Relaxed structures: amorphous Ge40Ga5S28.6Te26.4

A learned potential made each cell by melting and quenching, and set its density. DFT then relaxed only the atoms.

A cell of the glass (Ga4Ge32S23Te21), relaxed in r2SCAN-D3:
80
Lattice="13.1235 0 0 0 13.1235 0 0 0 13.1235" pbc="T T T"
Ge 2.429 10.538 0.157
S 0.727 12.229 0.276
Ge 1.928 1.267 0.573
S 1.192 7.517 0.598
Ga 1.804 5.437 1.124
S 13.065 4.128 1.446
Ge 5.65 8.485 1.434
Te 6.624 5.938 1.611
Ge 11.931 9.195 1.558
Ge 10.205 1.707 1.905
Ga 11.301 5.644 1.97
Te 4.042 11.758 1.962
Te 9.305 9.889 2.069
Ge 13.113 11.405 2.301
Ge 4.962 4.175 2.833
S 3.036 5.547 3.142
Te 8.002 0.768 3.203
Te 9.699 3.975 3.175
Ge 3.911 7.723 3.202
S 12.265 0.205 3.255
Ge 2.09 11.226 3.582
Te 11.701 7.565 3.675
Ge 9.027 11.712 4
Te 3.622 1.434 4.377
Te 1.946 8.792 4.463
S 5.424 10.594 4.803
Te 8.001 7.807 5.026
Ge 11.24 12.248 4.982
Ge 5.392 7.314 5.239
Ge 0.407 3.576 5.345
Te 5.99 4.652 5.438
Ge 7.57 10.349 5.483
Ge 2.062 12.765 5.553
S 12.242 10.436 5.784
Ge 3.976 3.136 6.295
S 11.215 0.698 6.522
Ge 0.331 1.296 6.474
Te 11.349 4.519 6.515
Ge 4.725 10.469 6.93
Te 2.059 4.646 7.131
S 2.899 11.666 7.388
Ge 7.046 1.805 7.623
Te 4.305 7.999 7.575
Te 7.105 10.954 8.041
Ge 12.802 11.11 7.982
S 4.663 1.925 8.083
S 8.145 3.832 8.142
Te 10.687 7.766 8.242
Ge 6.822 6.019 8.294
S 1.274 1.203 8.639
Ge 0.147 8.613 8.762
S 10.343 11.218 8.846
Ge 11.293 5.291 9.02
S 4.937 5.137 9.335
Ge 2.738 2.857 9.572
S 11.17 1.57 9.731
Te 7.347 0.677 10.14
Ge 9.122 4.389 10.126
Ge 9.883 12.994 10.185
Ga 10.475 9.398 10.283
Ge 13.068 0.276 10.386
Te 0.282 5.275 10.564
S 7.95 6.312 10.621
Ge 5.919 10.278 11.008
Te 3.413 11.586 10.966
S 12.621 9.234 11.057
Ge 5.782 5.739 11.318
S 8.714 9.17 11.634
Te 4.018 1.057 11.791
S 0.564 2.003 11.932
Te 8.253 2.661 11.916
Te 4.52 8.054 12.087
Ga 12.624 7.216 12.26
S 10.299 12.44 12.327
Ge 12.007 3.614 12.432
S 3.045 4.362 12.71
S 6.584 11.604 12.849
Ge 8.698 10.984 12.897
Ge 5.305 3.965 13.044
S 10.657 6.439 13.044

A cell of the glass (Ga4Ge32S23Te21), relaxed in r2SCAN-D3:
80
Lattice="13.1235 0 0 0 13.1235 0 0 0 13.1235" pbc="T T T"
Te 10.649 0.193 0.238
S 1.555 7.096 0.222
Te 5.817 1.709 0.315
Ge 6.322 9.671 0.251
Te 2.998 10.945 0.272
Te 11.061 5.912 0.625
Ge 12.859 3.844 0.654
Ge 1.99 4.969 1.209
Te 4.967 7.47 1.232
Te 8.808 9.062 1.222
Ge 6.821 5.647 1.547
S 12.353 9.918 1.534
S 3.004 1.014 2.496
Ge 12.013 7.601 2.45
Ge 2.438 11.974 2.571
Ge 11.558 0.197 2.683
Ge 6.416 2.39 2.741
Te 8.975 2.969 2.763
Te 12.41 2.695 3.035
S 5.432 4.457 2.952
Ge 0.076 11.427 3.076
Ge 8.416 6.996 3.197
S 7.819 12.406 3.272
S 0.734 6.893 3.441
Ge 9.079 10.449 3.614
Ge 9.439 0.639 3.898
Ga 1.632 1.905 4.018
S 10.523 7.477 4.116
S 3.625 10.923 4.156
Te 6.938 8.832 4.368
S 13.027 10.139 4.875
Ge 12.729 5.581 5.022
Te 5.752 1.749 5.133
Te 2.233 4.251 5.137
Ge 5.708 4.486 5.447
Te 8.381 5.154 5.438
S 0.887 0.448 5.513
Ga 2.057 10.055 5.525
S 9.72 1.4 6.018
S 2.898 7.937 6.104
Ge 2.992 0.088 6.472
S 6.764 11.576 6.627
Ge 4.983 8.781 6.853
Te 10.217 10.544 6.947
S 12.778 7.205 7.04
Ge 7.819 7.331 7.004
Ge 1.435 3.538 7.52
S 2.112 11.226 7.567
S 12.31 3.617 7.737
Ge 10.123 13.062 7.674
Ge 7.776 9.947 7.806
S 5.771 6.891 7.863
Ge 6.163 0.256 7.958
Ga 1.712 7.255 8.01
Ga 11.839 5.714 8.498
S 12.098 0.062 8.662
S 2.497 5.175 8.699
Ge 3.785 10.101 8.713
Te 2.548 1.639 8.813
Ge 12.197 10.859 8.924
Te 9.429 6.601 9.136
Ge 8.298 4.034 9.345
Te 8.4 0.484 9.524
Te 1.917 8.811 10.086
Te 5.051 11.977 10.112
Ge 7.536 10.571 10.252
Te 5.968 4.77 10.474
S 12.737 5.635 10.626
Ge 1.407 3.884 10.659
Te 10.472 10.092 11.001
S 6.726 8.735 11.268
Ge 1.402 12.233 11.641
Te 9.395 3.636 11.817
Ge 12.471 2.057 11.875
Ge 3.515 6.734 11.912
Ge 12.706 7.515 12.037
S 3.072 4.337 12.269
Ge 12.219 11.26 12.612
S 1.289 1.136 12.674
Ge 6.979 3.928 12.667

A cell of the glass (Ga4Ge32S23Te21), relaxed in r2SCAN-D3:
80
Lattice="13.1235 0 0 0 13.1235 0 0 0 13.1235" pbc="T T T"
Te 0.726 5.264 0.142
S 10.505 3.455 0.48
S 0.264 1.605 1.141
S 10.102 6.838 1.104
Ge 4.529 9.147 1.114
Ge 9.887 9.262 1.087
Te 3.674 2.226 1.337
Te 4.393 11.797 1.257
S 10.4 12.961 1.446
S 7.501 1.897 1.881
S 6.539 8.787 1.949
Ge 7.111 11.025 1.906
Ge 12.506 3.643 2.017
Ge 12.577 12.217 1.967
Ge 3.332 5.373 2.217
Te 2.684 8.075 2.539
S 11.698 9.745 2.652
Ge 5.769 2.772 2.88
Ga 10.107 6.455 3.368
Ge 10.136 0.892 3.54
S 9.362 4.365 3.606
Ge 2.513 2.131 3.719
Te 5.869 5.272 3.679
Ge 2.058 10.833 4.031
S 12.254 6.603 4.16
S 8.838 8.166 4.221
Te 1.77 4.544 4.285
S 12.259 12.829 4.297
Ge 10.283 9.803 4.365
Ge 1.332 0.12 4.687
Te 8.786 11.874 4.743
Te 4.566 11.085 5.077
Te 4.861 1.825 5.188
Ga 9.775 4.157 5.747
Ge 4.469 4.511 5.913
Ge 11.725 6.774 6.263
Ge 1.114 10.085 6.342
S 11.451 2.736 6.393
S 2.275 8.005 6.434
Te 11.662 9.406 6.691
Ga 4.298 9.185 6.825
S 8.303 2.8 6.983
S 9.757 6.111 6.956
S 5.924 7.664 6.965
Te 1.7 0.852 7.223
Ge 4.275 12.61 7.586
Te 0.166 5.187 7.705
Ge 6.361 3.736 7.829
Ge 10.258 2.605 8.364
Te 7.064 12.5 8.402
Ge 1.797 7.05 8.514
Te 10.653 12.944 8.574
S 3.856 10.477 8.729
Ga 1.478 10.489 8.788
Ge 5.726 7.04 9.099
S 9.072 9.67 9.128
Ge 13.008 0.959 9.179
S 7.283 5.399 9.285
Ge 6.336 1.724 9.454
Te 3.623 5.579 9.583
Ge 11.328 4.709 9.729
S 0.863 8.523 9.813
Ge 9.733 7.825 10.416
Te 3.978 1.174 10.47
Ge 9.876 11.101 10.639
Ge 6.188 11.28 10.68
Te 0.755 12.125 10.685
Te 0.215 3.161 10.846
Ge 6.168 8.778 10.858
Te 8.303 2.212 11.097
Ge 3.877 11.832 11.588
Ge 8.018 5.129 11.8
S 7.895 7.883 11.97
Te 11.496 9.449 11.972
S 4.3 8.418 12.111
Te 8.015 11.873 12.397
Ge 11.254 5.433 12.599
Ge 11.592 1.48 12.731
Ge 6.289 2.434 12.969
S 6.145 4.764 12.986

A cell of the glass (Ga4Ge32S23Te21), relaxed in r2SCAN-D3:
80
Lattice="13.1235 0 0 0 13.1235 0 0 0 13.1235" pbc="T T T"
Ge 4.748 9.097 0.049
Ge 10.873 9.809 0.026
Te 9.961 1.135 0.119
S 0.79 5.442 0.098
S 6.727 6.002 0.207
Te 5.754 1.522 0.545
Ge 1.567 0.696 0.676
Te 10.079 5.696 0.825
Ge 8.633 9.294 0.982
Ge 12.447 6.333 1.477
Ge 3.881 12.829 1.535
Te 3.91 4.413 1.592
Te 12.779 8.959 1.657
Te 7.436 11.315 1.975
S 0.099 1.455 2.222
Te 3.399 8.65 2.264
Ge 5.772 3.136 2.96
Ge 4.962 6.417 3.146
S 10.803 11.634 3.139
Te 9.009 7.911 3.204
S 7.377 4.656 3.449
Ge 1.721 3.293 3.625
S 12.81 5.739 3.623
Ga 12.773 12.692 3.585
Te 10.377 2.366 3.734
Ge 4.811 10.604 3.721
S 1.372 11.251 3.81
Ge 11.363 9.568 3.921
S 2.959 1.399 4.278
Ge 1.314 7.159 4.426
Te 6.848 8.848 4.846
Ga 8.932 3.963 5.026
Ge 4.659 2.501 5.161
Ge 12.635 2.557 5.175
Te 3.285 5.445 5.17
Te 6.658 13.077 5.198
S 12.667 0.301 5.796
S 3.943 10.135 5.973
Ge 8.271 10.981 6.123
Ge 1.422 11.704 6.054
Ge 10.866 5.47 6.202
Ge 13.118 7.002 6.595
Ge 5.113 11.833 6.841
Te 12.182 9.545 6.884
S 8.144 3.065 6.964
S 12.066 3.689 7.196
S 5.58 5.672 7.599
Ge 4.858 2.038 7.892
S 3.718 13.119 7.95
S 2.786 3.134 7.992
Te 9.381 6.703 8.016
S 6.76 10.843 8.056
Ge 7.6 4.792 8.225
Te 9.842 12.881 8.253
Ge 3.732 4.978 8.763
Te 1.632 6.668 8.917
Ge 10.868 2.77 9.117
Ge 12.641 10.123 9.403
Te 0.085 1.107 9.511
Ge 3.503 8.73 9.506
Ge 7.359 12.82 9.46
S 1.734 10.507 9.817
Ge 11.539 12.235 10.055
Te 6.782 7.963 10.17
S 7.798 4.06 10.346
S 11.74 4.653 10.465
S 4.21 4.607 10.886
Ge 9.774 5.908 10.907
Ga 6.217 5.579 11.15
Te 11.779 8.373 11.143
S 7.793 11.473 11.295
Te 1.488 2.351 11.627
S 3.333 7.924 11.768
Ge 1.703 9.861 12.149
Te 4.043 11.461 12.262
Ge 11.245 12.193 12.498
Ge 12.278 3.806 12.666
Ge 6.99 8.12 12.714
S 0.337 12.054 13.076
Ga 7.712 12.894 13.06

A cell of the glass (Ga4Ge32S23Te21), relaxed in r2SCAN-D3:
80
Lattice="13.1235 0 0 0 13.1235 0 0 0 13.1235" pbc="T T T"
Ge 10.395 2.998 0.18
S 2.905 7.974 0.217
Ge 0.222 6.017 0.303
S 7.591 11.215 0.461
Ge 0.668 8.61 0.61
Ge 3.054 0.25 0.736
Ge 7.914 5.818 0.742
S 8.54 2.126 1.086
Te 2.297 4.292 1.054
Te 11.235 10.756 1.116
Ga 5.533 11.534 1.28
Te 11.22 5.009 1.758
Te 1.507 11.267 1.845
Ge 9.049 11.597 2.096
S 4.691 0.256 2.274
Ge 0.207 1.108 2.378
S 5.149 9.667 2.444
Ge 0.306 3.55 2.629
S 7.57 7.43 2.647
Ge 9.078 0.822 2.827
Ge 9.82 7.849 3.325
Te 0.112 7.928 3.274
Ge 5.981 3.407 3.503
Ge 3.266 10.158 3.46
Ge 12.27 10.825 3.603
S 3.974 6.476 3.663
Te 11.329 0.868 4.128
Ga 6.304 6.84 4.443
Ge 2.429 8.13 4.508
Te 9.364 10.367 4.472
Te 7.24 1.226 4.627
S 3.988 2.859 4.627
Ge 9.16 4.291 4.981
Te 0.651 4.624 5.064
Ge 3.288 4.854 5.178
Ge 6.319 10.849 5.275
S 6.83 4.794 5.353
Te 9.999 6.799 5.803
Te 3.577 11.395 5.766
S 6.212 8.464 6.035
S 0.816 0.646 6.313
Ge 8.921 12.57 6.464
S 4.005 5.872 7.008
Ge 2.811 8.942 7.01
Ge 8.343 8.617 7.219
Ge 0.355 2.727 7.335
Te 10.168 3.077 7.315
Te 0.189 10.146 7.41
S 7.184 11.48 7.443
S 0.737 6.44 8.183
Ge 0.755 12.625 8.196
S 2.433 2.887 8.307
Te 5.828 2.767 8.368
Ga 2.547 5.087 8.563
Ge 10.283 12.297 8.766
Ge 8.333 2.618 9.037
Te 7.525 6.8 9.18
S 2.749 12.796 9.249
S 12.205 0.249 9.496
Te 4.303 9.08 9.88
Ge 12.69 9.465 9.928
Ge 5.611 0.732 10.193
Ge 0.466 7.177 10.245
Te 10.189 9.99 10.237
Te 8.679 0.445 10.52
Ge 9.933 6.734 10.583
S 3.301 5.354 10.747
Ga 2.82 11.057 10.701
Ge 5.727 4.766 10.938
Ge 2.729 7.517 11.191
Te 9.018 4.148 11.256
S 12.748 5.377 11.322
S 0.715 10.657 11.43
Ge 7.088 8.264 11.628
Ge 2.322 2.267 12.301
Te 5.186 2.426 12.38
S 4.15 11.918 12.436
S 5.925 6.479 12.75
S 9.208 7.542 12.714
Te 12.362 1.335 13.016

A cell of the glass (Ga4Ge31S22Te21), relaxed in r2SCAN-D3:
78
Lattice="13.0221 0 0 0 13.0221 0 0 0 13.0221" pbc="T T T"
Te 3.812 1.084 0.022
Te 1.143 6.855 0.11
S 5.15 8.447 0.183
Ge 10.443 9.816 0.349
S 7.308 12.393 0.35
Ge 9.584 12.237 0.587
S 12.401 10.099 1.505
S 8.387 6.845 1.634
S 0.567 0.973 1.971
Ge 8.956 8.945 2.187
Ge 12.94 3.322 2.27
Te 6.688 2.712 2.473
Te 2.696 4.064 2.529
Ga 5.183 8.691 2.506
Ge 2.805 1.177 2.624
S 7.04 10.03 2.608
S 12.097 6.227 2.878
Ge 9.537 12.874 3.007
Ge 1.267 6.783 3.245
Te 9.301 2.522 3.261
S 5.071 6.612 3.339
Te 3.32 10.3 3.265
Ge 11.73 10.359 3.598
S 6.114 0.271 4.022
S 11.451 12.516 4.114
S 9.99 9.112 4.205
Ge 7.772 11.821 4.497
S 12.51 3.112 4.638
S 0.405 9.833 4.912
Ga 12.055 5.393 4.975
Ge 1.81 3.689 5.233
Ge 4.992 7.097 5.506
Ge 3.806 9.337 5.649
Te 2.159 0.668 5.724
S 1.162 5.962 5.68
S 6.725 2.844 6.145
Ge 5.353 0.854 6.194
Ge 9.123 2.486 6.183
S 9.146 0.15 6.351
Te 7.331 7.635 6.354
S 5.145 10.784 6.627
Te 10.405 5.956 6.847
Te 4.021 5.193 7
Ge 12.792 10.423 7.009
Ge 0.475 12.889 7.477
Ge 7.322 12.874 7.681
Te 2.046 9.125 7.764
Ge 10.743 9.231 8.026
Ge 6.155 4.038 8.096
Ge 6.106 9.274 8.211
S 8.035 10.708 8.206
Te 12.075 2.005 8.306
Ge 12.122 5.33 8.833
Te 4.114 2.8 9.496
Ge 7.892 5.687 9.463
Ge 2.789 10.946 9.625
S 1.429 12.686 9.56
Te 7.998 1.395 9.786
Ge 10.535 0.681 9.904
Te 12.326 7.999 9.861
Te 11.107 11.114 10.121
S 3.769 6.851 10.179
Te 5.156 11.807 10.168
Te 10.16 4.621 10.605
Ge 8.268 11.184 10.56
Te 8.307 8.359 10.849
Ge 4.093 4.833 11.113
S 2.329 10.169 11.734
Te 6.636 4.811 11.911
Ge 10.635 7.473 11.949
Ga 3.176 7.988 12.018
S 0.624 3.291 12.067
Te 10.802 1.302 12.5
Ge 0.751 0.961 12.588
Ge 4.391 11.353 12.751
Ge 6.621 1.515 12.89
Ge 2.276 4.525 12.88
Ga 7.069 7.219 12.869
